Relaxed point defects in ThNd7Ru8O24 (Pm)

Each is one defect in a periodic cell, named by the atoms that it adds and removes. Nearby atoms may have rearranged, and its site needn't be the most stable one. Unless it was free, the lattice is the bulk crystal's, which may come from another functional.

One O vacancy (Nd28O95Ru32Th4, net moment 0.3 μB), relaxed in r2SCAN:
159
Lattice="-6.0321 0 -5.2674 0.017 0 -10.5331 0 -30.7642 0" pbc="T T T"
Nd -3.451 -26.97 -13.376
Nd -3.451 -3.794 -13.376
Nd -3.464 -19.242 -13.331
Nd -3.464 -11.523 -13.331
Ru -6.013 -28.859 -13.192
Ru -6.011 -25.022 -13.165
Ru -6.013 -21.168 -13.164
Ru -6.017 -17.317 -13.169
Ru -6.017 -13.448 -13.169
Ru -6.013 -9.596 -13.164
Ru -6.011 -5.742 -13.165
Ru -6.013 -1.905 -13.192
O -5.731 -26.937 -12.604
O -5.746 -19.247 -12.592
O -5.746 -11.517 -12.592
O -5.731 -3.827 -12.604
O -4.188 -29.265 -12.218
O -4.164 -24.637 -12.204
O -4.164 -21.55 -12.201
O -4.183 -16.895 -12.206
O -4.183 -13.869 -12.206
O -4.164 -9.214 -12.201
O -4.164 -6.127 -12.204
O -4.188 -1.499 -12.218
O -1.149 -29.268 -11.459
O -1.14 -24.634 -11.496
O -1.144 -21.549 -11.498
O -1.147 -16.892 -11.463
O -1.147 -13.872 -11.463
O -1.144 -9.216 -11.498
O -1.14 -6.13 -11.496
O -1.149 -1.496 -11.459
O -2.71 -26.927 -11.141
O -2.723 -19.247 -11.107
O -2.723 -11.517 -11.107
O -2.71 -3.837 -11.141
Nd -5.553 -23.104 -10.695
Th -5.543 -15.382 -10.704
Nd -5.553 -7.66 -10.695
Th -5.564 0 -10.679
Ru -3.003 -28.836 -10.545
Ru -3 -25.027 -10.539
Ru -3 -21.169 -10.535
Ru -2.996 -17.319 -10.522
Ru -2.996 -13.445 -10.522
Ru -3 -9.595 -10.535
Ru -3 -5.737 -10.539
Ru -3.003 -1.928 -10.545
Nd -0.448 -26.938 -10.362
Nd -0.451 -19.257 -10.368
Nd -0.451 -11.507 -10.368
Nd -0.448 -3.826 -10.362
O -3.273 -23.097 -9.966
O -3.291 -15.382 -9.955
O -3.273 -7.667 -9.966
O -3.306 0 -9.984
O -4.872 -28.486 -9.611
O -4.856 -25.406 -9.568
O -4.85 -20.786 -9.567
O -4.868 -17.675 -9.607
O -4.868 -13.09 -9.607
O -4.85 -9.979 -9.567
O -4.856 -5.358 -9.568
O -4.872 -2.279 -9.611
O -1.833 -28.471 -8.863
O -1.838 -25.41 -8.866
O -1.836 -20.787 -8.864
O -1.836 -9.977 -8.864
O -1.838 -5.354 -8.866
O -1.833 -2.293 -8.863
O -1.832 -17.691 -8.837
O -1.832 -13.073 -8.837
O -0.253 -23.094 -8.463
O -0.238 -15.382 -8.5
O -0.253 -7.67 -8.463
O -0.219 0 -8.542
Nd -3.473 -19.242 -8.066
Nd -3.473 -11.522 -8.066
Nd -3.467 -26.953 -7.999
Nd -3.467 -3.811 -7.999
Ru -6.024 -28.85 -7.885
Ru -6.014 -25.015 -7.902
Ru -6.021 -21.166 -7.899
Ru -6.025 -17.316 -7.903
Ru -6.025 -13.448 -7.903
Ru -6.021 -9.599 -7.899
Ru -6.014 -5.749 -7.902
Ru -6.024 -1.915 -7.885
Nd -2.506 0 -7.779
Nd -2.537 -23.098 -7.74
Nd -2.524 -15.382 -7.737
Nd -2.537 -7.666 -7.74
O -5.772 -26.925 -7.322
O -5.753 -19.246 -7.324
O -5.753 -11.519 -7.324
O -5.772 -3.839 -7.322
O -4.171 -29.264 -6.984
O -4.171 -1.501 -6.984
O -4.166 -24.647 -6.928
O -4.172 -21.551 -6.936
O -4.191 -16.894 -6.94
O -4.191 -13.87 -6.94
O -4.172 -9.213 -6.936
O -4.166 -6.118 -6.928
O -1.136 -29.27 -6.223
O -1.158 -24.653 -6.232
O -1.153 -21.554 -6.233
O -1.155 -16.892 -6.197
O -1.155 -13.872 -6.197
O -1.153 -9.211 -6.233
O -1.158 -6.111 -6.232
O -1.136 -1.494 -6.223
O -2.79 -26.977 -5.751
O -2.73 -19.245 -5.843
O -2.73 -11.52 -5.843
O -2.79 -3.788 -5.751
Th -5.507 0 -5.487
Nd -5.559 -23.094 -5.427
Th -5.551 -15.382 -5.437
Nd -5.559 -7.67 -5.427
Ru -3.006 -25.022 -5.256
Ru -3.005 -21.167 -5.27
Ru -3.005 -17.319 -5.255
Ru -3.005 -13.445 -5.255
Ru -3.005 -9.598 -5.27
Ru -3.006 -5.742 -5.256
Ru -2.988 -29.113 -5.236
Ru -2.988 -1.652 -5.236
Nd -0.487 -26.946 -5.117
Nd -0.458 -19.256 -5.101
Nd -0.458 -11.508 -5.101
Nd -0.487 -3.818 -5.117
O -3.271 -23.089 -4.705
O -3.3 -15.382 -4.688
O -3.271 -7.675 -4.705
O -4.849 -28.578 -4.341
O -4.855 -25.406 -4.294
O -4.857 -20.786 -4.299
O -4.876 -17.675 -4.341
O -4.876 -13.089 -4.341
O -4.857 -9.978 -4.299
O -4.855 -5.358 -4.294
O -4.849 -2.187 -4.341
O -1.832 -28.572 -3.563
O -1.835 -25.404 -3.593
O -1.842 -20.783 -3.599
O -1.841 -17.69 -3.571
O -1.841 -13.074 -3.571
O -1.842 -9.982 -3.599
O -1.835 -5.361 -3.593
O -1.832 -2.192 -3.563
O -0.261 -23.089 -3.198
O -0.247 -15.382 -3.234
O -0.261 -7.675 -3.198
O -0.201 0 -3.198
Nd -2.544 -23.097 -2.467
Nd -2.533 -15.382 -2.47
Nd -2.544 -7.667 -2.467
Nd -2.536 0 -2.538
